Relaxed structures from a DFT study of Pd on Si's site in Si (Fd-3m)

They can include metastable forms and reference structures, such as a clean host or a free molecule. Learned potentials proposed many of the starting structures, and made any amorphous part.

A periodic cell (PdSi255, charge +2), relaxed in HSE06:
256
Lattice="-10.8781 10.8781 10.8781 10.8781 -10.8781 10.8781 10.8781 10.8781 -10.8781" pbc="T T T"
Si 9.518 9.518 -9.487
Si 12.206 9.518 -6.799
Si 9.518 12.207 -6.799
Si 5.439 5.439 -5.44
Si 8.156 8.157 -5.437
Si 9.516 4.076 -4.076
Si 14.954 4.081 -4.083
Si 6.795 6.796 -4.076
Si 12.229 6.802 -4.083
Si 4.076 9.517 -4.076
Si 9.511 9.511 -4.07
Si 6.802 12.23 -4.083
Si 4.081 14.954 -4.083
Si 5.437 2.73 -2.718
Si 10.88 2.719 -2.72
Si 16.313 2.72 -2.72
Si 2.73 5.438 -2.718
Si 8.159 5.44 -2.72
Si 13.599 5.443 -2.724
Si 5.439 8.159 -2.72
Si 10.877 8.158 -2.715
Si 2.719 10.88 -2.72
Si 8.157 10.878 -2.715
Si 5.443 13.6 -2.724
Si 2.719 16.313 -2.721
Si 14.953 1.361 -1.361
Si 6.801 4.075 -1.356
Si 12.236 4.083 -1.363
Si 17.668 4.086 -1.367
Si 4.075 6.801 -1.356
Si 9.516 6.796 -1.357
Si 6.795 9.517 -1.357
Si 12.236 9.517 -1.356
Si 4.082 12.236 -1.363
Si 9.517 12.237 -1.356
Si 1.361 14.953 -1.361
Si 4.086 17.668 -1.367
Si 5.458 -0.001 -0.001
Si 16.308 0 0
Si 2.745 2.746 -0.026
Si 8.167 2.72 0
Si 13.596 2.721 -0.002
Si 19.017 2.72 -0.001
Si 5.437 5.438 -0.011
Si 10.88 5.44 0
Si 16.313 5.44 0
Si -0.001 5.459 -0.001
Si 2.72 8.167 0
Si 8.154 8.154 -0.002
Si 5.439 10.88 0
Si 10.876 10.876 0.001
Si 2.721 13.596 -0.002
Si -0.001 16.309 0
Si 5.44 16.313 0
Si 2.72 19.017 -0.001
Si 14.953 -1.361 1.361
Pd 1.359 1.36 1.36
Si 6.811 1.36 1.36
Si 12.238 1.36 1.36
Si 17.664 1.36 1.36
Si 4.079 4.08 1.391
Si 9.522 4.081 1.361
Si 14.953 4.081 1.358
Si 1.359 6.812 1.36
Si 6.795 6.795 1.368
Si 12.238 6.799 1.36
Si 4.08 9.523 1.361
Si 9.515 9.515 1.361
Si 1.359 12.238 1.36
Si 6.799 12.238 1.36
Si -1.362 14.953 1.361
Si 4.08 14.953 1.358
Si 1.359 17.664 1.36
Si 5.437 -2.718 2.73
Si 10.88 -2.72 2.719
Si 16.312 -2.721 2.72
Si 2.745 -0.026 2.746
Si 8.167 0 2.72
Si 13.596 -0.002 2.721
Si 19.017 -0.001 2.72
Si -0.026 2.746 2.746
Si 5.458 2.72 2.72
Si 10.879 2.721 2.721
Si 16.308 2.72 2.72
Si -2.719 5.438 2.73
Si 8.163 5.44 2.72
Si 13.596 5.44 2.719
Si 2.72 5.459 2.72
Si -0.001 8.167 2.72
Si 5.44 8.163 2.72
Si 10.878 8.158 2.718
Si -2.72 10.88 2.719
Si 2.721 10.88 2.721
Si 8.158 10.878 2.718
Si -0.002 13.596 2.721
Si 5.439 13.596 2.719
Si -2.721 16.313 2.72
Si 2.719 16.309 2.72
Si -0.001 19.017 2.72
Si 9.516 -4.076 4.076
Si 14.954 -4.082 4.081
Si 6.801 -1.355 4.075
Si 12.236 -1.363 4.083
Si 17.667 -1.367 4.086
Si 4.079 1.391 4.079
Si 9.522 1.361 4.081
Si 14.953 1.358 4.081
Si 1.391 4.08 4.079
Si 6.808 4.087 4.086
Si 12.239 4.083 4.082
Si 17.674 4.075 4.075
Si -1.356 6.801 4.075
Si 4.086 6.808 4.086
Si 9.521 6.802 4.081
Si -4.076 9.517 4.076
Si 1.361 9.523 4.081
Si 6.802 9.522 4.081
Si -1.364 12.236 4.083
Si 4.082 12.24 4.083
Si -4.083 14.954 4.081
Si 1.358 14.953 4.081
Si -1.367 17.668 4.086
Si 4.075 17.674 4.075
Si 5.439 -5.44 5.439
Si 2.73 -2.718 5.438
Si 8.159 -2.72 5.439
Si 13.599 -2.724 5.443
Si 5.437 -0.011 5.438
Si 10.88 0 5.439
Si 16.312 0 5.44
Si -2.719 2.73 5.438
Si 8.163 2.72 5.44
Si 13.595 2.719 5.439
Si -5.44 5.439 5.439
Si -0.011 5.438 5.438
Si 5.44 5.441 5.441
Si 10.876 5.443 5.443
Si -2.72 8.159 5.439
Si 2.719 8.163 5.44
Si 8.158 8.158 5.438
Si 0 10.88 5.439
Si 5.443 10.876 5.443
Si -2.724 13.6 5.443
Si 2.719 13.596 5.44
Si -0.001 16.313 5.44
Si -0.001 -0.001 5.459
Si 2.72 2.72 5.459
Si 9.511 -6.792 6.79
Si 6.795 -4.076 6.796
Si 12.229 -4.083 6.803
Si 4.075 -1.356 6.801
Si 9.516 -1.357 6.796
Si 1.359 1.36 6.812
Si 6.795 1.368 6.795
Si 12.237 1.36 6.799
Si -1.356 4.075 6.801
Si 4.086 4.087 6.808
Si 9.521 4.081 6.802
Si -4.077 6.796 6.796
Si 1.368 6.795 6.795
Si 6.802 6.802 6.802
Si 12.246 6.803 6.803
Si -1.357 9.517 6.796
Si 4.081 9.522 6.802
Si 9.522 9.523 6.796
Si -4.083 12.23 6.803
Si 1.359 12.238 6.799
Si 6.802 12.246 6.803
Si 8.157 -5.437 8.157
Si 5.439 -2.72 8.159
Si 10.878 -2.715 8.158
Si 2.719 0 8.167
Si 8.154 -0.002 8.154
Si -0.001 2.72 8.167
Si 5.44 2.72 8.163
Si 10.878 2.718 8.158
Si -2.72 5.44 8.159
Si 2.719 5.44 8.163
Si 8.158 5.438 8.158
Si -5.438 8.157 8.157
Si -0.002 8.155 8.154
Si 5.438 8.158 8.158
Si 10.867 8.16 8.16
Si -2.715 10.878 8.157
Si 2.717 10.878 8.158
Si 8.16 10.867 8.16
Si 9.518 -9.487 9.518
Si 12.206 -6.799 9.518
Si 4.076 -4.076 9.517
Si 9.511 -4.07 9.511
Si 6.795 -1.357 9.517
Si 12.236 -1.356 9.517
Si 4.08 1.361 9.522
Si 9.515 1.361 9.515
Si -4.077 4.076 9.517
Si 1.361 4.081 9.522
Si 6.802 4.081 9.521
Si -1.357 6.796 9.517
Si 4.081 6.802 9.521
Si 9.522 6.796 9.523
Si -9.488 9.518 9.518
Si -4.07 9.511 9.511
Si 1.361 9.515 9.515
Si 6.796 9.523 9.523
Si -6.799 12.207 9.518
Si -1.356 12.237 9.517
Si 2.719 -2.72 10.88
Si 8.157 -2.715 10.878
Si 5.439 0 10.88
Si 10.876 0.001 10.876
Si -2.72 2.719 10.88
Si 2.721 2.721 10.879
Si 8.158 2.718 10.878
Si 0 5.44 10.88
Si 5.443 5.443 10.876
Si -2.716 8.158 10.878
Si 2.717 8.158 10.878
Si 8.16 8.16 10.867
Si 0.001 10.876 10.876
Si 10.852 10.852 10.852
Si 9.518 -6.799 12.207
Si 6.802 -4.083 12.23
Si 4.082 -1.363 12.236
Si 9.517 -1.356 12.236
Si 1.359 1.36 12.238
Si 6.798 1.36 12.238
Si -1.363 4.083 12.236
Si 4.082 4.083 12.239
Si -4.084 6.803 12.23
Si 1.359 6.799 12.238
Si 6.802 6.803 12.246
Si -6.799 9.518 12.207
Si -1.356 9.517 12.236
Si 5.443 -2.724 13.599
Si 2.721 -0.002 13.596
Si -0.002 2.721 13.596
Si 5.439 2.719 13.596
Si -2.724 5.443 13.6
Si 2.719 5.44 13.596
Si 4.081 -4.082 14.954
Si 1.361 -1.361 14.953
Si -1.361 1.361 14.953
Si 4.08 1.358 14.953
Si -4.083 4.081 14.954
Si 1.358 4.081 14.953
Si 2.719 -2.721 16.313
Si -0.001 0 16.309
Si 5.44 0 16.313
Si -2.721 2.72 16.313
Si 2.72 2.72 16.309
Si -0.001 5.44 16.313
Si 4.086 -1.367 17.668
Si 1.359 1.36 17.664
Si 4.075 4.075 17.674
Si 2.72 -0.001 19.017
Si -0.001 2.72 19.017

A periodic cell (PdSi255, charge +1, net moment 1 μB), relaxed in HSE06:
256
Lattice="-10.8781 10.8781 10.8781 10.8781 -10.8781 10.8781 10.8781 10.8781 -10.8781" pbc="T T T"
Si 9.505 12.219 -6.799
Si 8.133 8.13 -5.463
Si 10.883 5.438 -5.436
Si 16.317 5.435 -5.433
Si 10.874 10.871 -5.444
Si 8.152 13.588 -5.445
Si 9.518 4.082 -4.079
Si 14.956 4.072 -4.071
Si 6.792 6.798 -4.067
Si 12.24 6.798 -4.077
Si 4.066 9.519 -4.056
Si 9.5 9.52 -4.097
Si 6.798 12.219 -4.092
Si 4.081 14.957 -4.081
Si 5.442 2.726 -2.721
Si 10.879 2.718 -2.718
Si 16.321 2.708 -2.71
Si 2.714 5.441 -2.709
Si 8.161 5.438 -2.714
Si 13.598 5.436 -2.715
Si 5.434 8.16 -2.709
Si 10.866 8.154 -2.73
Si 2.71 10.887 -2.705
Si 8.152 10.871 -2.722
Si 5.434 13.586 -2.729
Si 2.723 16.318 -2.722
Si 4.079 1.365 -1.362
Si 9.521 1.358 -1.358
Si 1.356 4.078 -1.353
Si 6.8 4.08 -1.356
Si 12.24 4.073 -1.357
Si 17.674 4.079 -1.358
Si 4.076 6.799 -1.351
Si 9.519 6.798 -1.357
Si 1.353 9.52 -1.35
Si 6.798 9.517 -1.354
Si 12.229 9.521 -1.367
Si 4.079 12.239 -1.353
Si 9.516 12.237 -1.363
Si 6.799 14.95 -1.367
Si 1.365 14.956 -1.362
Si 0.014 0.009 -0.008
Si 5.44 0.003 -0.002
Si 10.88 -0.007 0.006
Si 2.722 2.723 0.002
Si 8.161 2.717 0.002
Si 13.603 2.71 0.007
Si -0.003 5.44 0.004
Si 5.441 5.439 0.004
Si 10.882 5.436 0.002
Si 2.716 8.16 0.006
Si 8.162 8.159 0.003
Si 13.592 8.16 -0.005
Si -0.005 10.882 0.006
Si 5.438 10.878 0.004
Si 2.72 13.601 0.004
Si 8.156 13.595 -0.003
Si 0.009 16.32 -0.004
Si 5.438 16.313 -0.006
Si -1.337 20.398 1.348
Si 4.081 -1.359 1.359
Si 9.512 -1.361 1.36
Si 14.995 -1.386 1.398
Si 12.25 1.341 1.361
Si 1.365 1.361 1.36
Si 6.797 1.361 1.36
Si 17.679 1.366 1.357
Si -1.362 4.079 1.363
Si 4.079 4.081 1.362
Si 9.526 4.072 1.359
Si 14.957 4.079 1.361
Si 1.356 6.799 1.364
Si 6.803 6.798 1.361
Si 12.238 6.8 1.359
Si -1.364 9.521 1.364
Si 4.077 9.519 1.362
Si 9.521 9.522 1.36
Si 1.356 12.243 1.36
Si 6.798 12.239 1.361
Si 4.081 14.959 1.361
Si 1.368 17.677 1.358
Si 5.438 -2.721 2.72
Si 10.867 -2.719 2.724
Si 2.722 0 2.72
Si 8.154 0 2.72
Si 13.612 -0.026 2.748
Si 19.021 -0.026 2.691
Si -0.01 2.708 2.715
Si 5.438 2.72 2.72
Si 10.887 2.708 2.724
Si 16.317 2.719 2.72
Si -2.721 5.439 2.721
Si 2.713 5.435 2.72
Si 8.164 5.435 2.72
Si 13.598 5.439 2.718
Si -0.004 8.16 2.722
Si 5.438 8.157 2.72
Si 10.88 8.16 2.718
Si -2.721 10.883 2.723
Si 2.716 10.881 2.721
Si 8.161 10.881 2.718
Si -0.003 13.605 2.723
Si 5.438 13.598 2.72
Si 2.723 16.318 2.722
Si 0.01 19.038 2.716
Si 17.639 -1.387 4.041
Si 4.08 -4.081 4.084
Si 9.509 -4.08 4.082
Si 1.365 -1.361 4.079
Si 6.796 -1.359 4.081
Si 12.214 -1.359 4.092
Si 4.08 1.361 4.08
Si 9.511 1.361 4.079
Si 14.954 1.366 4.083
Si -4.081 4.079 4.079
Si 1.351 4.072 4.08
Si 6.797 4.081 4.078
Si 12.239 4.079 4.077
Si -1.362 6.8 4.081
Si 4.074 6.798 4.078
Si 9.521 6.799 4.076
Si -4.077 9.521 4.082
Si 1.356 9.522 4.079
Si 6.799 9.519 4.078
Si -1.364 12.246 4.081
Si 4.078 12.239 4.079
Si 1.362 14.958 4.081
Si -1.348 17.676 4.073
Si 14.858 -4.045 4.178
Si 10.867 -5.437 5.444
Si 16.315 -5.419 5.439
Si 2.722 -2.719 5.443
Si 8.152 -2.718 5.442
Si 5.437 0.003 5.442
Si 10.863 0.009 5.448
Si 16.288 -0.026 5.424
Si 2.716 2.717 5.438
Si 8.155 2.723 5.438
Si 13.592 2.723 5.444
Si -5.438 5.439 5.438
Si -0.005 5.436 5.438
Si 5.436 5.439 5.436
Si 10.88 5.44 5.435
Si -2.715 8.16 5.444
Si 2.715 8.159 5.436
Si 8.161 8.16 5.434
Si -5.437 10.883 5.438
Si -0.002 10.882 5.441
Si 5.438 10.878 5.436
Si -2.725 13.613 5.435
Si 2.721 13.595 5.443
Si 13.526 -2.695 5.51
Si 9.511 -6.8 6.802
Si 14.946 -6.792 6.8
Si 6.794 -4.079 6.802
Si 12.193 -4.09 6.843
Si 4.079 -1.356 6.803
Si 9.508 -1.358 6.805
Si 1.355 1.358 6.798
Si 6.798 1.365 6.802
Si 12.234 1.361 6.802
Si -1.363 4.073 6.796
Si 4.077 4.08 6.796
Si 9.521 4.078 6.793
Si -4.079 6.8 6.798
Si 1.358 6.798 6.797
Si 6.8 6.799 6.791
Si 12.254 6.797 6.782
Si -6.795 9.521 6.796
Si -1.353 9.521 6.807
Si 4.079 9.517 6.793
Si 9.524 9.52 6.79
Si -4.078 12.246 6.796
Si 1.36 12.237 6.803
Si 6.798 12.239 6.793
Si 8.162 5.442 8.149
Si 5.442 8.16 8.148
Si 10.905 8.166 8.132
Si 8.166 10.887 8.145
Si 10.879 -8.155 8.157
Si 8.154 -5.438 8.161
Si 5.437 -2.718 8.162
Si 10.85 -2.712 8.186
Si 2.717 0.004 8.16
Si 8.152 0.004 8.163
Si -0.002 2.718 8.157
Si 5.435 2.727 8.161
Si 10.876 2.723 8.161
Si -2.722 5.436 8.154
Si 2.716 5.438 8.154
Si -5.438 8.16 8.156
Si 0.01 8.154 8.17
Si -8.153 10.882 8.155
Si -2.718 10.882 8.158
Si 2.724 10.871 8.162
Si 9.521 -9.517 9.516
Si 4.078 -4.079 9.52
Si 9.5 -4.081 9.536
Si 6.794 -1.357 9.522
Si 4.077 1.368 9.522
Si 9.517 1.362 9.519
Si 1.359 4.082 9.518
Si 6.809 4.086 9.518
Si -6.796 6.799 9.515
Si -1.363 6.798 9.517
Si 4.085 6.798 9.506
Si 9.562 6.788 9.475
Si -9.51 9.52 9.513
Si -4.08 9.522 9.515
Si 1.377 9.52 9.536
Si 6.811 9.52 9.495
Si 4.079 12.219 9.531
Si 8.229 8.184 10.807
Si 8.163 -8.155 10.874
Si 5.437 -5.439 10.88
Si 8.148 -2.715 10.889
Si 0 0.004 10.877
Si 5.436 0.005 10.879
Si 2.723 2.735 10.883
Si 8.157 2.722 10.88
Si -0.006 5.438 10.876
Si 5.44 5.46 10.879
Si 2.743 8.13 10.903
Si -8.154 8.16 10.875
Si -2.723 8.159 10.875
Si 5.467 10.852 10.893
Si 6.896 6.834 12.14
Si 6.793 -4.08 12.243
Si 4.076 -1.357 12.235
Si 1.363 1.368 12.237
Si 6.797 1.363 12.239
Si -1.364 4.08 12.237
Si 4.088 4.099 12.248
Si 9.519 4.086 12.228
Si -4.081 6.798 12.234
Si 1.347 6.798 12.245
Si 5.438 -2.716 13.598
Si 2.72 0.005 13.595
Si 0.001 2.727 13.594
Si 5.438 2.725 13.598
Si -2.724 5.439 13.596
Si 2.72 5.459 13.599
Si 8.157 5.46 13.597
Pd 5.438 8.012 13.598
Si 6.789 4.099 14.948
Si 4.083 -4.08 14.953
Si 1.363 -1.357 14.954
Si -1.358 1.365 14.957
Si 4.08 1.363 14.957
Si -4.082 4.081 14.957
Si 1.358 4.086 14.968
Si 2.729 -2.715 16.307
Si 0.004 0.004 16.311
Si -2.722 2.723 16.314
Si 2.72 2.722 16.316
Si 1.359 1.362 17.677

A periodic cell (PdSi255), relaxed in HSE06:
256
Lattice="-10.8781 10.8781 10.8781 10.8781 -10.8781 10.8781 10.8781 10.8781 -10.8781" pbc="T T T"
Si 10.859 8.159 -8.158
Si 9.49 6.809 -6.797
Si 12.225 9.513 -6.797
Si 9.459 12.179 -6.803
Si 6.709 9.395 -6.703
Si 10.861 5.446 -5.442
Si 8.159 8.136 -5.379
Si 13.591 8.162 -5.436
Si 5.423 10.86 -5.397
Si 10.86 10.866 -5.436
Si 8.146 13.579 -5.437
Si 5.44 16.31 -5.435
Si 5.456 5.395 -5.337
Si 9.515 4.082 -4.072
Si 12.229 6.801 -4.079
Si 6.797 12.232 -4.058
Si 4.079 14.946 -4.08
Si 4.073 4.046 -4.02
Si 6.812 6.78 -4.013
Si 4.066 9.526 -4.022
Si 9.522 9.517 -4.048
Si 5.443 2.695 -2.682
Si 2.715 5.434 -2.69
Si 8.174 5.424 -2.676
Si 13.595 5.439 -2.723
Si 5.439 8.156 -2.686
Si 10.885 8.156 -2.699
Si 2.708 10.89 -2.682
Si 8.159 10.878 -2.699
Si 5.436 13.598 -2.705
Si 9.525 1.356 -1.358
Si 12.241 4.074 -1.358
Si 17.676 4.072 -1.361
Si 4.077 17.675 -1.362
Si 4.075 1.341 -1.337
Si 1.353 4.073 -1.343
Si 6.802 4.065 -1.333
Si 4.076 6.796 -1.335
Si 9.531 6.796 -1.334
Si 1.348 9.523 -1.336
Si 6.8 9.52 -1.337
Si 4.075 12.249 -1.337
Si 2.712 2.709 0.012
Si 8.168 2.705 0.014
Si 13.607 2.709 -0.007
Si 19.029 2.701 0.003
Si -0.01 5.431 0.012
Si 5.439 5.432 0.016
Si 10.892 5.431 0.013
Si 16.315 5.433 -0.003
Si 2.712 8.159 0.016
Si 8.165 8.16 0.016
Si 5.439 10.886 0.015
Si 2.71 13.612 0.011
Si 2.713 19.034 -0.003
Si 1.345 1.347 1.364
Si 6.804 1.347 1.368
Si 12.292 1.305 1.357
Si 17.664 1.33 1.356
Si 4.075 4.069 1.368
Si 9.544 4.054 1.366
Si 14.962 4.068 1.358
Si 1.35 6.794 1.367
Si 6.806 6.792 1.368
Si 12.251 6.795 1.366
Si 4.072 9.527 1.368
Si 9.529 9.524 1.366
Si 6.805 12.249 1.366
Si 1.334 12.264 1.366
Si 4.075 14.969 1.365
Si 1.347 17.682 1.359
Si 5.44 -2.72 2.72
Si 10.899 -2.719 2.72
Si 13.7 -0.097 2.688
Si 18.936 -0.102 2.736
Si 2.711 -0.01 2.72
Si 8.17 -0.01 2.723
Si -0.04 2.68 2.723
Si 5.44 2.709 2.721
Si 10.916 2.682 2.716
Si 16.318 2.701 2.718
Si 2.703 5.423 2.721
Si 8.175 5.423 2.719
Si 13.608 5.43 2.722
Si -0.011 8.159 2.72
Si 5.439 8.159 2.72
Si 10.889 8.159 2.72
Si 2.703 10.895 2.718
Si 8.174 10.894 2.721
Si -0.04 13.637 2.716
Si 5.44 13.609 2.719
Si 2.711 16.328 2.72
Si 4.074 -4.07 4.077
Si 9.532 -4.073 4.081
Si 6.804 -1.365 4.081
Si 12.281 -1.379 4.075
Si 4.075 1.348 4.075
Si 9.537 1.345 4.079
Si 14.972 1.324 4.074
Si 1.334 4.053 4.074
Si 6.805 4.069 4.074
Si 12.251 4.063 4.078
Si 17.671 4.066 4.08
Si -1.372 6.794 4.074
Si 4.072 6.791 4.072
Si 9.529 6.793 4.073
Si 1.35 9.523 4.072
Si 6.806 9.526 4.071
Si 4.075 12.248 4.072
Si -1.373 12.252 4.077
Si 1.345 14.97 4.076
Si 15.046 -4.038 4.274
Si 5.441 -5.424 5.428
Si 10.89 -5.429 5.446
Si 8.167 -2.72 5.443
Si 5.439 -0.005 5.437
Si 10.906 -0.013 5.431
Si 2.71 2.705 5.429
Si 8.169 2.71 5.431
Si 13.609 2.696 5.433
Si -0.014 5.429 5.428
Si 5.439 5.432 5.425
Si 10.888 5.43 5.431
Si -2.731 8.157 5.431
Si 2.712 8.158 5.424
Si 8.165 8.158 5.424
Si -5.441 10.884 5.443
Si -0.01 10.886 5.428
Si 5.439 10.885 5.423
Si -2.727 13.616 5.436
Si 2.712 13.609 5.427
Si 13.583 -2.715 5.516
Si 9.525 -6.795 6.797
Si 6.802 -4.078 6.8
Si 12.219 -4.084 6.845
Si 4.077 -1.358 6.802
Si 9.531 -1.359 6.799
Si 1.349 1.354 6.796
Si 6.802 1.356 6.792
Si 12.243 1.355 6.805
Si -1.366 4.069 6.796
Si 4.075 4.068 6.776
Si 9.522 4.075 6.789
Si -4.078 6.795 6.802
Si 1.348 6.794 6.775
Si 6.8 6.797 6.776
Si 12.246 6.795 6.788
Si -6.799 9.52 6.802
Si -1.372 9.521 6.783
Si 4.076 9.522 6.774
Si 9.531 9.522 6.773
Si -4.08 12.246 6.801
Si 1.353 12.245 6.783
Si 6.802 12.252 6.772
Si 4.075 14.977 6.777
Si 5.436 2.719 8.145
Si 2.708 5.428 8.122
Si 8.159 5.44 8.138
Si -0.015 8.155 8.13
Si 5.439 8.161 8.125
Si 10.885 8.162 8.138
Si 2.715 10.883 8.13
Si 8.174 10.893 8.115
Si 5.443 13.622 8.121
Si 10.879 -8.157 8.16
Si 8.16 -5.441 8.162
Si 5.439 -2.718 8.159
Si 10.863 -2.716 8.188
Si 2.717 0.005 8.162
Si 8.163 0.003 8.156
Si -0.001 2.719 8.16
Si 10.877 2.72 8.157
Si -2.715 5.436 8.162
Si 13.595 5.434 8.156
Si -5.439 8.158 8.159
Si -8.162 10.878 8.163
Si -2.718 10.88 8.156
Si 0.001 13.597 8.157
Si 4.079 -4.081 9.516
Si 9.505 -4.082 9.535
Si 1.367 -1.356 9.529
Si 6.8 -1.356 9.516
Si -1.356 1.364 9.528
Si 4.079 1.372 9.519
Si 9.513 1.371 9.522
Si -4.076 4.083 9.525
Si 1.365 4.084 9.513
Si 6.797 4.085 9.497
Si 12.228 4.085 9.522
Si -1.347 6.798 9.519
Si 4.066 6.791 9.461
Si 9.523 6.8 9.487
Si -4.076 9.517 9.517
Si 1.342 9.523 9.474
Si 6.813 9.538 9.453
Si 12.229 9.517 9.518
Si 9.515 12.235 9.511
Si 4.073 12.271 9.46
Si 5.424 5.457 10.836
Si 2.706 8.154 10.803
Si 8.161 8.182 10.817
Si 5.457 10.922 10.777
Si 2.727 -2.72 10.882
Si 8.147 -2.718 10.886
Si 0.009 0.009 10.887
Si 5.44 0.008 10.874
Si 10.864 0.011 10.89
Si -2.709 2.73 10.886
Si 2.731 2.744 10.885
Si 8.146 2.738 10.876
Si -5.439 5.444 10.88
Si 0.028 5.452 10.886
Si 10.86 5.451 10.876
Si -2.711 8.159 10.875
Si -5.437 10.864 10.89
Si 0.012 10.869 10.872
Si 10.861 10.871 10.881
Si 4.17 9.477 12.046
Si 6.71 6.922 12.14
Si 9.505 -6.813 12.241
Si 6.79 -4.084 12.24
Si 4.085 -1.355 12.236
Si 9.506 -1.355 12.244
Si 1.373 1.377 12.24
Si 6.793 1.373 12.237
Si -1.341 4.094 12.239
Si 4.094 4.116 12.244
Si 9.459 4.138 12.242
Si -4.074 6.804 12.236
Si 1.403 6.819 12.243
Si -6.804 9.509 12.241
Si -1.346 9.513 12.237
Si 9.49 9.508 12.236
Si 8.148 -5.448 13.597
Si 5.436 -2.719 13.598
Si 2.73 0.009 13.595
Si 8.148 0.009 13.599
Si 5.439 2.738 13.6
Si 0.038 2.757 13.602
Si -2.709 5.45 13.595
Si 2.821 5.536 13.63
Si 8.058 5.542 13.581
Pd 5.327 8.156 13.598
Si -4.074 4.093 14.95
Si 4.085 -4.084 14.959
Si 1.372 -1.356 14.951
Si 6.791 -1.355 14.956
Si -1.334 1.385 14.952
Si 4.084 1.371 14.959
Si 1.414 4.134 14.961
Si 6.785 4.11 14.962
Si 2.727 -2.719 16.313
Si 0.014 0.008 16.305
Si -2.711 2.734 16.304
Si 2.729 2.73 16.325
Si 1.363 1.365 17.676
